Relaxed point defects in ZnAsSr2GaO3 (P4/nmm)

Each is one defect in a periodic cell, named by the atoms that it adds and removes. Nearby atoms may have rearranged, and its site needn't be the most stable one. Unless it was free, the lattice is the bulk crystal's, which may come from another functional.

One interstitial As atom (As17Ga16O48Sr32Zn16, charge -1), loosely relaxed in r2SCAN:
129
Lattice="7.8543 7.8543 0 -7.8543 7.8543 0 0 0 16.2728" pbc="T T T"
Zn 0.98 6.929 0.01
Zn -0.984 8.845 0.029
Zn 2.948 8.846 0.032
Zn 0.978 10.857 0.033
As 1.003 1.267 0.645
As 0.976 4.924 1.53
As -3.003 8.809 1.531
As 4.973 8.811 1.53
As 0.976 12.89 1.529
As -2.933 4.866 1.562
As 0.982 8.884 1.6
As -2.974 12.716 1.558
As -6.913 8.449 2.803
Sr -0.976 6.846 3.239
Sr 2.927 6.847 3.24
Sr -1.006 10.794 3.238
Sr 2.959 10.797 3.239
Sr -0.972 2.871 3.306
Sr -4.774 6.734 3.346
Sr 6.7 6.714 3.349
Sr -4.943 10.717 3.3
O 2.924 4.879 4.844
O 0.977 6.861 4.823
O -0.976 8.832 4.799
O 2.929 8.832 4.794
O 0.977 10.797 4.791
O -0.971 4.884 4.854
O -2.877 6.832 4.93
O 4.823 6.826 4.942
O -2.96 10.773 4.855
O 4.906 10.779 4.864
O -1.028 12.698 4.945
O 2.977 12.706 4.936
O 0.973 2.99 5.021
O -4.813 8.784 5.086
O 6.759 8.783 5.101
O 0.97 14.614 5.1
Ga -6.876 8.822 5.21
Ga 0.977 8.833 5.165
Ga -2.907 4.863 5.266
Ga 0.979 4.909 5.252
Ga -2.905 8.819 5.277
Ga 4.853 8.821 5.28
Ga -2.999 12.708 5.271
Ga 0.977 12.708 5.278
Sr -0.972 2.908 6.82
Sr -4.918 6.854 6.816
Sr -0.962 6.868 6.815
Sr 2.912 6.869 6.818
Sr -4.932 10.759 6.823
Sr -0.977 10.77 6.826
Sr 2.928 10.774 6.828
Sr -0.985 14.707 6.817
O 0.977 8.835 7.039
O 0.98 0.985 7.107
O 4.842 4.844 7.129
O -2.901 4.858 7.126
O 0.978 5.007 7.119
O -2.776 8.834 7.138
O 4.716 8.835 7.141
O 0.976 12.594 7.142
O -0.969 2.919 9.245
O -4.92 6.878 9.243
O -0.954 6.894 9.231
O 2.912 6.892 9.233
O 6.874 6.878 9.242
O -4.931 10.772 9.247
O -0.956 10.782 9.244
O 2.91 10.783 9.245
Sr 0.979 0.979 9.523
Sr -2.944 4.899 9.523
Sr 0.979 4.908 9.516
Sr 4.897 4.898 9.525
Sr -2.938 8.835 9.526
Sr 0.978 8.838 9.495
Sr 4.892 8.835 9.527
Sr 0.979 12.745 9.533
Ga -0.98 2.94 11.117
Ga 2.94 2.939 11.119
Ga -4.914 6.875 11.114
Ga -0.976 6.882 11.093
Ga 2.936 6.882 11.094
Ga 6.874 6.876 11.114
Ga -0.976 10.796 11.107
Ga 2.935 10.795 11.106
O -0.979 4.921 11.407
O 2.938 4.92 11.409
O -2.936 6.88 11.413
O 4.896 6.88 11.416
O -2.938 10.798 11.413
O 4.897 10.798 11.412
O -0.978 12.758 11.428
O 2.937 12.758 11.427
O 0.979 2.949 11.461
O -6.875 6.873 11.461
O 0.98 6.888 11.456
O -4.909 8.834 11.468
O -0.975 8.837 11.462
O 2.935 8.837 11.462
O 6.868 8.834 11.466
O 0.979 10.795 11.473
Sr -2.953 4.918 13.01
Sr 0.979 4.946 13.011
Sr 4.911 4.919 13.013
Sr -2.926 8.839 13.033
Sr 4.884 8.839 13.036
Sr 0.979 12.748 13.05
Sr 0.979 0.986 13.067
Sr 0.98 8.842 13.077
As -1.074 3.032 14.511
As 3.027 3.032 14.508
As -4.841 6.794 14.546
As 6.798 6.801 14.551
As -0.98 6.891 14.696
As 2.937 6.89 14.698
As -0.978 10.799 14.701
As 2.931 10.797 14.7
Zn 0.97 3.347 15.862
Zn -4.705 8.832 15.953
Zn 6.692 8.84 15.966
Zn 0.978 14.693 15.997
Zn -2.946 2.947 16.228
Zn -2.952 10.799 16.227
Zn -4.907 4.917 16.27
Zn -1.019 4.945 16.261
Zn 2.97 4.934 16.257
Zn -2.953 6.844 16.251
Zn 4.911 6.847 16.253
Zn -0.994 12.775 16.27

One interstitial Sr atom (As16Ga16O48Sr33Zn16, charge +2), loosely relaxed in r2SCAN:
129
Lattice="7.8543 7.8543 0 -7.8543 7.8543 0 0 0 16.2728" pbc="T T T"
Zn -0.978 0.982 0.001
Zn -4.909 4.914 0.01
Zn -0.982 4.909 0.007
Zn 2.945 4.905 0.01
Zn -4.909 8.836 0.006
Zn -0.985 8.836 0.001
Zn 2.945 8.836 0.005
Zn -0.981 12.763 0.007
As -2.945 4.911 1.574
As 0.982 4.908 1.574
As 4.909 4.908 1.574
As -6.85 8.836 1.583
As -2.966 8.836 1.583
As 0.973 8.836 1.561
As 4.918 8.836 1.56
As 0.983 12.765 1.575
Sr -0.946 2.912 3.184
Sr 2.945 2.976 3.17
Sr -4.909 6.843 3.17
Sr -1.016 6.905 3.183
Sr 2.945 6.915 3.158
Sr 6.907 6.906 3.183
Sr -1.017 10.767 3.184
Sr 2.945 10.758 3.158
O -0.981 4.908 4.756
O 2.944 4.995 4.752
O -6.819 6.864 4.85
O 0.951 6.909 4.763
O 4.938 6.909 4.762
O 2.945 8.837 4.835
O 0.95 10.764 4.763
O 4.94 10.763 4.761
O 2.945 12.677 4.752
O -0.983 12.764 4.757
O -0.945 0.981 4.852
O 1.036 2.951 4.852
O -3 6.864 4.85
O -1.02 8.836 4.852
O -3.001 10.807 4.851
Ga -2.898 4.845 5.091
Ga 0.934 4.973 5.092
Ga 4.956 4.973 5.092
Ga 4.927 8.836 5.15
Ga 0.934 12.7 5.091
Ga 0.963 8.837 5.15
Ga 0.976 0.982 5.307
Ga -2.94 8.836 5.306
O -4.909 8.835 5.43
Sr 2.946 3.422 6.597
Sr -4.908 6.397 6.595
Sr 2.945 6.959 6.746
Sr 2.946 10.715 6.746
Sr -1.023 2.939 6.787
Sr -0.94 6.879 6.787
Sr 6.832 6.879 6.787
Sr -0.941 10.795 6.787
O -2.938 4.816 6.986
O 0.975 5 6.986
O 4.914 5.001 6.986
O 1.002 8.837 7.039
O 4.887 8.837 7.039
O 0.975 12.672 6.986
O 0.732 0.979 7.192
O -2.694 8.836 7.19
Sr -4.907 8.838 8.134
O 2.942 3.195 9.078
O -4.907 6.624 9.078
O 2.947 6.892 9.231
O 2.945 10.779 9.231
O -1.072 2.951 9.283
O -0.892 6.867 9.284
O 6.781 6.866 9.283
O -0.889 10.804 9.283
Sr -2.951 4.868 9.481
Sr 4.905 4.949 9.482
Sr 0.984 4.952 9.483
Sr 1.071 8.834 9.526
Sr 4.82 8.836 9.525
Sr 0.986 12.722 9.482
Sr 0.508 0.981 9.674
Sr -2.476 8.836 9.672
O -4.911 8.836 10.852
Ga 2.945 2.952 10.963
Ga -4.909 6.866 10.963
Ga 2.945 6.855 11.12
Ga 2.945 10.816 11.12
Ga -1.045 2.993 11.178
Ga -0.919 6.824 11.178
Ga 6.81 6.824 11.178
Ga -0.919 10.847 11.178
O 0.974 2.894 11.415
O -4.909 4.944 11.418
O 2.946 4.872 11.418
O -6.879 6.924 11.415
O -2.939 6.925 11.416
O 2.946 8.835 11.441
O -2.938 10.747 11.415
O -0.983 4.909 11.517
O 1.017 6.842 11.504
O 4.873 6.842 11.503
O -0.898 8.836 11.517
O 6.789 8.835 11.519
O 1.017 10.829 11.503
O 4.874 10.829 11.503
O -0.981 12.763 11.517
Sr 0.952 0.982 13.096
Sr -2.98 4.943 13.087
Sr 1.015 4.874 13.086
Sr 4.875 4.874 13.086
Sr -2.918 8.836 13.096
Sr 1.023 8.836 13.111
Sr 4.868 8.836 13.111
Sr 1.016 12.797 13.086
As -0.982 2.946 14.697
As -4.909 6.897 14.689
As -0.983 6.872 14.696
As 2.945 6.863 14.707
As 6.873 6.872 14.697
As -4.909 10.775 14.689
As -0.982 10.8 14.697
As 2.945 10.81 14.707
Zn -2.947 2.946 16.264
Zn 0.982 2.944 16.265
Zn -6.872 6.874 16.265
Zn -2.946 6.874 16.264
Zn 0.982 6.872 16.264
Zn 4.908 6.873 16.263
Zn -2.946 10.798 16.265
Zn 0.982 10.8 16.264

One interstitial Zn atom (As16Ga16O48Sr32Zn17, charge +2), relaxed in r2SCAN:
129
Lattice="7.8543 7.8543 0 -7.8543 7.8543 0 0 0 16.2728" pbc="T T T"
Zn -4.909 4.91 0.035
Zn -0.982 4.909 0.003
Zn 2.945 4.909 0.036
Zn -4.909 8.836 0.005
Zn 2.945 8.836 0.004
Zn -0.982 12.763 0.003
As 0.983 0.983 1.556
As -2.933 4.902 1.584
As 0.97 4.918 1.584
As -2.946 8.837 1.557
As 0.966 8.837 1.559
As 4.925 8.837 1.559
As -2.932 12.772 1.584
As 0.97 12.755 1.584
Sr -0.941 2.923 3.206
Sr 2.946 2.969 3.165
Sr -4.908 6.851 3.165
Sr -1.023 6.896 3.206
Sr 2.946 6.91 3.182
Sr -1.022 10.778 3.206
Sr 2.946 10.765 3.182
Sr -0.941 14.751 3.206
O -2.9 2.906 4.799
O -0.981 4.91 4.82
O 2.946 4.996 4.798
O 0.936 6.914 4.799
O 4.954 6.914 4.799
O -4.909 8.837 4.755
O 0.936 10.759 4.799
O 2.945 12.679 4.799
O -0.981 12.765 4.82
O 1.021 2.976 4.877
O -6.833 6.844 4.879
O -2.984 6.843 4.878
O 2.946 8.837 4.855
O -2.984 10.83 4.878
O -0.882 0.983 4.964
O -1.081 8.837 4.965
Ga -2.919 4.854 5.135
Ga 0.957 4.965 5.135
Ga 4.935 4.965 5.135
Ga 0.956 12.709 5.136
Ga -6.787 8.836 5.218
Ga -3.03 8.836 5.217
Ga 0.962 8.837 5.188
Ga 4.93 8.837 5.187
Sr 2.946 3.277 6.621
Sr -4.908 6.542 6.622
Sr -0.996 2.974 6.767
Sr -0.964 6.843 6.766
Sr 2.945 6.936 6.763
Sr 2.947 10.736 6.764
Sr -0.965 10.829 6.767
Sr -0.998 14.698 6.767
O -2.953 4.851 7.03
O 0.989 4.968 7.03
O 4.902 4.97 7.03
O 0.989 12.703 7.031
O -6.623 8.839 7.14
O -3.196 8.835 7.14
O 0.979 8.836 7.062
O 4.913 8.835 7.062
Zn -4.909 8.836 8.135
O -4.912 7.123 9.13
O -4.907 10.551 9.13
O -1.042 2.938 9.238
O -0.923 6.879 9.238
O 2.946 6.866 9.206
O 6.813 6.879 9.239
O -0.923 10.791 9.239
O 2.946 10.803 9.206
Sr -2.917 4.891 9.502
Sr 0.951 4.925 9.502
Sr 1.046 8.835 9.505
Sr 4.844 8.835 9.505
Sr 0.952 12.747 9.502
Sr -2.916 12.778 9.502
Sr 0.651 0.98 9.649
Sr -2.616 8.836 9.647
Ga -1.038 2.97 11.134
Ga -0.928 6.845 11.133
Ga 6.817 6.845 11.134
Ga 2.945 6.851 11.08
Ga -4.909 6.957 11.052
Ga -4.909 10.714 11.052
Ga -0.927 10.824 11.134
Ga 2.945 10.818 11.08
O 2.945 4.81 11.308
O -4.91 5.007 11.307
O 0.952 2.906 11.388
O -6.903 6.91 11.389
O -2.917 6.91 11.388
O 2.945 8.834 11.416
O -2.916 10.759 11.389
O -2.987 2.989 11.467
O -0.983 4.908 11.453
O 1.022 6.827 11.465
O 4.869 6.827 11.467
O -4.91 8.836 11.518
O -0.897 8.835 11.472
O 6.787 8.836 11.473
O 1.022 10.843 11.466
O -0.982 12.762 11.453
Sr 0.959 0.981 13.106
Sr -2.97 4.948 13.064
Sr 1.004 4.869 13.063
Sr -2.924 8.835 13.106
Sr 1.017 8.835 13.087
Sr 4.871 8.835 13.088
Sr -2.969 12.722 13.064
Sr 1.004 12.802 13.064
As 2.945 2.944 14.715
As -0.991 2.954 14.689
As -4.91 6.873 14.715
As -0.974 6.863 14.687
As 2.944 6.854 14.71
As 6.863 6.863 14.688
As -0.974 10.809 14.689
As 2.944 10.818 14.711
Zn -0.981 0.982 16.255
Zn -2.944 2.949 16.266
Zn 0.975 2.954 16.266
Zn -2.939 6.865 16.266
Zn 0.979 6.87 16.266
Zn 4.911 6.87 16.266
Zn -0.983 8.836 16.255
Zn -2.939 10.808 16.266
Zn 0.979 10.803 16.266
Zn 0.975 14.719 16.266

One interstitial Ga atom (As16Ga17O48Sr32Zn16, charge +3), loosely relaxed in r2SCAN:
129
Lattice="7.8543 7.8543 0 -7.8543 7.8543 0 0 0 16.2728" pbc="T T T"
Zn 2.945 8.852 0.024
Zn 1.003 10.8 0.019
Zn 4.884 10.799 0.02
Zn 2.943 12.743 0.018
Ga 2.942 2.941 0.93
As 1.072 1.091 1.482
As 1.059 4.811 1.486
As -3.032 8.937 1.483
As -3.031 12.659 1.489
As -2.93 4.941 1.59
As 0.96 8.812 1.592
As 4.932 8.807 1.591
As 0.959 12.799 1.588
Sr 2.943 10.803 3.249
Sr -0.982 2.948 3.278
Sr -4.91 6.887 3.277
Sr -0.983 6.874 3.265
Sr 2.943 6.862 3.276
Sr 6.872 6.874 3.266
Sr -0.983 10.802 3.278
Sr 2.945 2.947 3.686
O -2.948 2.948 4.826
O -4.91 4.919 4.824
O -0.984 4.915 4.826
O -6.879 6.881 4.82
O -2.941 6.88 4.82
O 0.975 6.869 4.82
O 4.912 6.869 4.819
O -0.982 8.833 4.824
O 2.944 8.83 4.822
O 6.871 8.833 4.825
O 0.981 10.802 4.827
O -0.982 12.77 4.826
O 0.939 2.947 4.965
O 2.944 4.948 4.968
O -4.91 8.801 4.97
O -2.904 10.802 4.966
Ga -2.948 4.913 5.199
Ga 0.983 8.836 5.198
Ga 4.905 8.836 5.198
Ga 0.983 12.767 5.199
Ga 0.947 0.954 5.274
Ga 0.947 4.941 5.273
Ga 4.941 4.941 5.273
Ga -2.913 8.808 5.274
Sr -1.01 2.946 6.822
Sr -4.909 6.852 6.824
Sr -0.982 6.875 6.831
Sr 2.945 6.896 6.822
Sr 6.871 6.875 6.831
Sr -0.955 10.802 6.822
Sr 2.945 10.802 6.782
Sr 2.945 2.947 6.918
O 0.94 0.946 7.12
O -2.948 4.914 7.06
O 0.941 4.947 7.119
O 4.947 4.948 7.119
O -2.905 8.8 7.12
O 0.982 8.834 7.059
O 4.905 8.834 7.059
O 0.982 12.77 7.06
O -0.976 2.943 9.231
O -4.91 6.884 9.232
O -0.982 6.87 9.229
O 2.944 6.858 9.231
O 6.871 6.87 9.229
O -0.99 10.799 9.231
O 2.944 10.798 9.192
O -4.91 10.797 9.254
Sr 0.971 0.972 9.524
Sr -2.947 4.909 9.49
Sr 0.971 4.914 9.524
Sr -2.938 8.827 9.524
Sr 0.981 8.832 9.489
Sr 4.907 8.832 9.489
Sr -2.938 12.768 9.524
Sr 0.981 12.764 9.49
Ga -0.986 2.943 11.09
Ga 2.945 2.944 11.11
Ga -4.91 6.874 11.091
Ga -0.982 6.871 11.085
Ga 2.944 6.868 11.089
Ga 6.871 6.871 11.085
Ga -0.979 10.798 11.09
Ga 2.945 10.798 11.052
O -0.986 4.909 11.444
O -2.944 6.873 11.443
O 0.979 6.869 11.444
O 4.909 6.869 11.443
O -0.978 8.832 11.444
O 2.944 8.836 11.422
O 6.868 8.832 11.445
O 0.988 10.797 11.421
O 4.902 10.797 11.42
O -0.979 12.764 11.445
O 2.945 12.76 11.421
O 0.979 14.727 11.443
O 0.978 2.943 11.475
O 2.944 4.905 11.482
O -4.91 8.837 11.483
O -2.943 10.798 11.475
Sr 0.954 0.962 13.008
Sr -2.958 4.898 12.989
Sr 0.955 4.925 13.007
Sr -2.92 8.816 13.007
Sr 0.993 8.843 12.991
Sr 4.896 8.842 12.991
Sr -2.921 12.78 13.008
Sr 0.992 12.751 12.99
As -1.116 2.944 14.584
As -4.911 6.771 14.585
As 2.944 6.976 14.59
As -4.911 10.793 14.617
As -0.85 10.798 14.582
As -0.983 6.874 14.724
As 6.87 6.873 14.727
As 2.943 10.793 14.725
Zn 0.751 2.955 15.988
Zn 2.944 5.116 16.013
Zn -4.906 8.62 16.008
Zn -2.718 10.799 15.993
Zn -1.028 4.896 16.243
Zn -2.968 6.839 16.228
Zn 0.999 6.904 16.237
Zn 4.888 6.902 16.237
Zn -0.943 8.849 16.246
Zn 6.834 8.853 16.245
Zn -0.944 12.748 16.245
Zn 1.003 14.696 16.226

One interstitial Ga atom (As16Ga17O48Sr32Zn16, charge +1), loosely relaxed in r2SCAN:
129
Lattice="7.8543 7.8543 0 -7.8543 7.8543 0 0 0 16.2728" pbc="T T T"
Zn 2.944 8.853 0.009
Zn 0.994 10.8 0.004
Zn 4.894 10.8 0.005
Zn 2.945 12.749 0.011
Ga 2.94 2.953 1.074
As 0.972 4.93 1.474
As 4.918 4.933 1.475
As -6.885 8.815 1.478
As -2.932 8.813 1.477
As -2.938 4.911 1.567
As 0.973 8.833 1.566
As 4.916 8.834 1.566
As 0.973 12.766 1.566
Sr -0.962 2.946 3.236
Sr -4.91 6.89 3.235
Sr -0.982 6.872 3.218
Sr 2.944 6.856 3.235
Sr 6.871 6.873 3.217
Sr -1.004 10.8 3.237
Sr 2.944 10.8 3.213
Sr -4.908 10.798 3.701
O -2.941 2.946 4.813
O -4.91 4.912 4.818
O -0.982 4.912 4.826
O -2.942 6.871 4.824
O 0.978 6.873 4.825
O 4.91 6.874 4.824
O -0.983 8.831 4.825
O 2.944 8.834 4.817
O 6.871 8.833 4.826
O 0.974 10.8 4.814
O -0.984 12.768 4.825
O 0.976 14.727 4.824
O 0.933 2.945 4.988
O 2.945 4.957 4.991
O -4.91 8.787 4.994
O -2.898 10.8 4.991
Ga -2.945 4.909 5.18
Ga 0.98 8.837 5.18
Ga 4.908 8.837 5.18
Ga 0.979 12.764 5.18
Ga 0.944 0.945 5.27
Ga 0.945 4.946 5.269
Ga 4.944 4.947 5.27
Ga -2.909 8.798 5.271
Sr -1.011 2.946 6.809
Sr -4.91 6.843 6.808
Sr -0.982 6.872 6.821
Sr 2.945 6.903 6.808
Sr 6.871 6.873 6.821
Sr -0.954 10.801 6.808
Sr 2.944 10.801 6.768
Sr 2.945 2.946 6.91
O 0.928 0.932 7.123
O -2.95 4.904 7.051
O 0.931 4.959 7.123
O 4.957 4.961 7.123
O -2.894 8.785 7.124
O 0.985 8.842 7.051
O 4.903 8.842 7.05
O 0.984 12.76 7.051
O -0.977 2.945 9.23
O -4.911 6.877 9.23
O -0.983 6.87 9.24
O 2.944 6.866 9.23
O 6.871 6.871 9.24
O -0.989 10.799 9.23
O 2.944 10.799 9.186
O 2.944 2.944 9.254
Sr 0.968 0.969 9.536
Sr -2.946 4.908 9.495
Sr 0.968 4.919 9.535
Sr 4.919 4.92 9.536
Sr -2.934 8.822 9.536
Sr 0.979 8.834 9.495
Sr 4.908 8.834 9.495
Sr 0.979 12.762 9.495
Ga -0.983 2.945 11.098
Ga 2.944 2.945 11.117
Ga -4.91 6.87 11.098
Ga -0.983 6.872 11.109
Ga 2.944 6.873 11.098
Ga 6.872 6.872 11.109
Ga -0.982 10.799 11.097
Ga 2.944 10.799 11.052
O -0.982 0.982 11.441
O -0.983 4.907 11.442
O -6.872 6.872 11.438
O -2.948 6.872 11.438
O 0.982 6.872 11.438
O 4.906 6.872 11.437
O -0.984 8.837 11.441
O 2.944 8.842 11.413
O 0.987 10.8 11.412
O 4.902 10.8 11.411
O -0.984 12.761 11.442
O 2.944 12.756 11.415
O 0.981 2.945 11.467
O 2.944 4.908 11.468
O -4.91 8.836 11.468
O -2.947 10.799 11.467
Sr 0.973 0.972 13.043
Sr -2.958 4.899 13.017
Sr 0.973 4.918 13.043
Sr 4.915 4.918 13.044
Sr -2.94 8.826 13.044
Sr 0.99 8.846 13.017
Sr 4.897 8.846 13.016
Sr 0.991 12.753 13.018
As -1.075 2.944 14.6
As -4.91 6.779 14.601
As -0.984 6.872 14.617
As 6.87 6.873 14.616
As 2.944 6.963 14.597
As -0.894 10.8 14.603
As 2.944 2.948 14.699
As 2.945 10.804 14.702
Zn 0.764 2.942 16.099
Zn 2.947 5.151 16.126
Zn -4.908 8.598 16.135
Zn -2.732 10.798 16.104
Zn -1.023 4.935 16.22
Zn -2.915 6.819 16.206
Zn 0.95 6.926 16.203
Zn 4.938 6.927 16.204
Zn -0.942 8.81 16.221
Zn 6.83 8.809 16.221
Zn -0.943 12.79 16.22
Zn 0.949 14.675 16.205

One interstitial Ga atom (As16Ga17O48Sr32Zn16, charge +2, atomic moments summing to 0.6 μB), relaxed in r2SCAN:
129
Lattice="7.8543 7.8543 0 -7.8543 7.8543 0 0 0 16.2728" pbc="T T T"
Zn 2.945 8.852 0.015
Zn 0.998 10.801 0.01
Zn 4.889 10.8 0.012
Zn 2.944 12.746 0.015
Ga -4.913 10.792 0.981
As 1.015 1.018 1.482
As 1.01 4.874 1.486
As 4.875 4.874 1.487
As -2.98 8.871 1.484
As -2.933 4.927 1.579
As 0.968 8.822 1.58
As 4.922 8.822 1.58
As 0.968 12.783 1.579
Sr -0.983 6.874 3.243
Sr 6.872 6.874 3.243
Sr 2.944 10.802 3.234
Sr -0.974 2.947 3.259
Sr -4.91 6.887 3.257
Sr 2.944 6.86 3.257
Sr -0.992 10.802 3.259
Sr 2.945 2.949 3.681
O -2.945 2.947 4.823
O -4.91 4.917 4.823
O -0.983 4.914 4.827
O -6.878 6.877 4.823
O -2.942 6.877 4.823
O 0.976 6.871 4.823
O 4.912 6.872 4.822
O -0.983 8.833 4.826
O 2.944 8.832 4.822
O 6.871 8.833 4.826
O 0.978 10.802 4.824
O -0.983 12.769 4.826
O 0.937 2.947 4.973
O 2.944 4.952 4.978
O -4.91 8.798 4.977
O -2.903 10.802 4.974
Ga -2.947 4.912 5.19
Ga 0.981 8.836 5.19
Ga 4.907 8.837 5.19
Ga 0.981 12.766 5.19
Ga 0.947 0.951 5.269
Ga 0.947 4.943 5.27
Ga 4.942 4.944 5.27
Ga -2.913 8.805 5.269
Sr -1.009 2.947 6.815
Sr -4.91 6.851 6.816
Sr -0.982 6.874 6.827
Sr 2.945 6.899 6.816
Sr 6.872 6.874 6.827
Sr -0.956 10.802 6.815
Sr 2.945 10.801 6.776
Sr 2.945 2.947 6.909
O 0.936 0.941 7.119
O -2.949 4.911 7.056
O 0.937 4.952 7.12
O 4.952 4.953 7.12
O -2.901 8.795 7.119
O 0.982 8.837 7.056
O 4.905 8.837 7.055
O 0.983 12.767 7.056
O -0.976 2.943 9.23
O -4.91 6.883 9.23
O -0.982 6.87 9.234
O 2.944 6.859 9.23
O 6.871 6.871 9.234
O -0.99 10.798 9.23
O 2.944 10.798 9.19
O 2.945 2.944 9.253
Sr 0.969 0.969 9.528
Sr -2.946 4.909 9.492
Sr 0.968 4.918 9.528
Sr -2.935 8.823 9.528
Sr 0.979 8.832 9.492
Sr 4.908 8.832 9.492
Sr -2.935 12.772 9.528
Sr 0.979 12.764 9.492
Ga -0.984 2.944 11.094
Ga 2.945 2.944 11.113
Ga -4.91 6.872 11.094
Ga -0.982 6.871 11.097
Ga 2.944 6.87 11.093
Ga 6.872 6.871 11.097
Ga -0.98 10.798 11.093
Ga 2.945 10.798 11.052
O -0.984 4.908 11.443
O -6.874 6.872 11.441
O -2.946 6.872 11.44
O 0.981 6.87 11.441
O 4.908 6.87 11.441
O -0.98 8.834 11.443
O 2.945 8.838 11.417
O 6.87 8.834 11.443
O 0.987 10.798 11.416
O 4.902 10.798 11.415
O -0.981 12.762 11.443
O 2.945 12.758 11.417
O 0.98 2.944 11.47
O 2.944 4.905 11.474
O -4.91 8.837 11.474
O -2.945 10.798 11.469
Sr 0.963 0.966 13.024
Sr -2.957 4.898 13.002
Sr 0.963 4.922 13.025
Sr -2.928 8.82 13.024
Sr 0.992 8.844 13.004
Sr 4.896 8.844 13.004
Sr -2.929 12.776 13.025
Sr 0.991 12.752 13.003
As -1.096 2.944 14.589
As -4.911 6.775 14.591
As 2.944 6.963 14.598
As -0.874 10.799 14.59
As 2.942 2.94 14.663
As -0.982 6.873 14.671
As 6.871 6.873 14.671
As 2.944 10.799 14.712
Zn 0.748 2.949 16.051
Zn 2.944 5.137 16.085
Zn -4.909 8.599 16.075
Zn -2.717 10.802 16.054
Zn -1.025 4.917 16.234
Zn -2.94 6.83 16.216
Zn 0.973 6.915 16.221
Zn 4.915 6.914 16.221
Zn -0.943 8.829 16.235
Zn 6.831 8.829 16.234
Zn -0.943 12.772 16.236
Zn 0.974 14.685 16.215

O in place of one As atom (As15Ga16O49Sr32Zn16, charge +1), relaxed in r2SCAN:
128
Lattice="7.8543 7.8543 0 -7.8543 7.8543 0 0 0 16.2728" pbc="T T T"
Zn -0.917 0.981 0.001
Zn -2.943 2.948 0.005
Zn -4.906 4.911 0.018
Zn -0.984 4.907 0.018
Zn 2.948 4.906 0.018
Zn -2.948 6.87 0.005
Zn 4.912 6.87 0.005
Zn -4.971 8.836 0.001
Zn -2.948 10.802 0.005
Zn -0.985 12.766 0.017
O -6.871 8.836 0.945
As 0.982 4.821 1.587
As -2.944 4.91 1.587
As 4.909 4.909 1.587
As -3.036 8.836 1.587
As 0.983 8.837 1.569
As 5.003 8.836 1.586
As 0.983 12.853 1.586
Sr -0.992 2.953 3.234
Sr -4.899 6.867 3.234
Sr -0.986 6.868 3.222
Sr 2.95 6.868 3.222
Sr 6.864 6.866 3.234
Sr -4.899 10.808 3.234
Sr -0.986 10.806 3.223
Sr 2.951 10.806 3.222
O -0.967 0.982 4.797
O -2.943 2.946 4.83
O 0.981 2.93 4.793
O -4.909 4.914 4.829
O -0.982 4.906 4.83
O 2.945 4.906 4.83
O -6.873 6.89 4.794
O -2.948 6.874 4.829
O 0.982 6.871 4.825
O 4.911 6.873 4.828
O -4.924 8.837 4.797
O -0.983 8.837 4.826
O 2.947 8.837 4.826
O -2.948 10.801 4.83
O 0.982 10.803 4.824
O -0.982 12.768 4.831
Ga 0.982 0.983 5.218
Ga -2.945 4.91 5.187
Ga 0.982 4.907 5.176
Ga 4.909 4.91 5.187
Ga -2.947 8.837 5.177
Ga 0.982 8.837 5.18
Ga 4.911 8.837 5.177
Ga 0.982 12.767 5.176
Sr -0.986 2.952 6.791
Sr 2.951 2.953 6.791
Sr -4.9 6.866 6.791
Sr -0.981 6.874 6.78
Sr 2.947 6.874 6.78
Sr 6.865 6.867 6.791
Sr -0.978 10.8 6.781
Sr 2.943 10.801 6.78
O 0.982 4.889 7.046
O -2.965 8.838 7.047
O 4.929 8.838 7.047
O 0.982 12.786 7.047
O 0.982 0.982 7.073
O -2.945 4.909 7.056
O 4.909 4.909 7.056
O 0.982 8.836 7.051
O -0.986 2.948 9.222
O -4.906 6.867 9.222
O -0.98 6.869 9.219
O 2.944 6.87 9.219
O -4.904 10.801 9.222
O -0.982 10.799 9.219
O 2.947 10.798 9.219
O -0.984 14.721 9.222
Sr 0.981 0.981 9.51
Sr -2.945 4.909 9.502
Sr 0.982 4.904 9.498
Sr 4.909 4.909 9.502
Sr -2.946 8.832 9.498
Sr 0.981 8.836 9.498
Sr 4.91 8.832 9.498
Sr 0.982 12.761 9.497
Ga -0.983 2.945 11.094
Ga -4.907 6.87 11.093
Ga -0.981 6.871 11.091
Ga 2.946 6.871 11.091
Ga -4.907 10.8 11.093
Ga -0.981 10.798 11.092
Ga 2.945 10.798 11.091
Ga -0.983 14.724 11.093
O -2.945 2.944 11.448
O 0.982 2.945 11.442
O -6.872 6.87 11.44
O -2.944 6.871 11.448
O 0.982 6.871 11.445
O 4.909 6.87 11.448
O -4.907 8.835 11.443
O -0.981 8.835 11.447
O 2.946 8.834 11.447
O 6.872 8.834 11.443
O -2.945 10.799 11.447
O 0.982 10.799 11.445
O -4.908 4.907 11.451
O -0.982 4.908 11.451
O 2.947 4.907 11.452
O -0.982 12.761 11.451
Sr -6.872 8.835 13.044
Sr -2.946 4.908 13.054
Sr 0.982 4.909 13.051
Sr -2.944 8.835 13.051
Sr 0.982 8.835 13.051
Sr 4.908 8.835 13.051
Sr -2.944 12.761 13.054
Sr 0.982 12.762 13.051
As -0.979 2.941 14.719
As 2.943 2.941 14.717
As -4.912 6.876 14.718
As -0.983 6.869 14.718
As 2.947 6.869 14.719
As 6.876 6.876 14.718
As -0.984 10.802 14.72
As 2.947 10.802 14.719
Zn 0.982 2.895 16.255
Zn -6.872 6.925 16.256
Zn 0.982 6.853 16.26
Zn -1.002 8.836 16.268
Zn 2.967 8.835 16.268
Zn 0.982 10.819 16.26
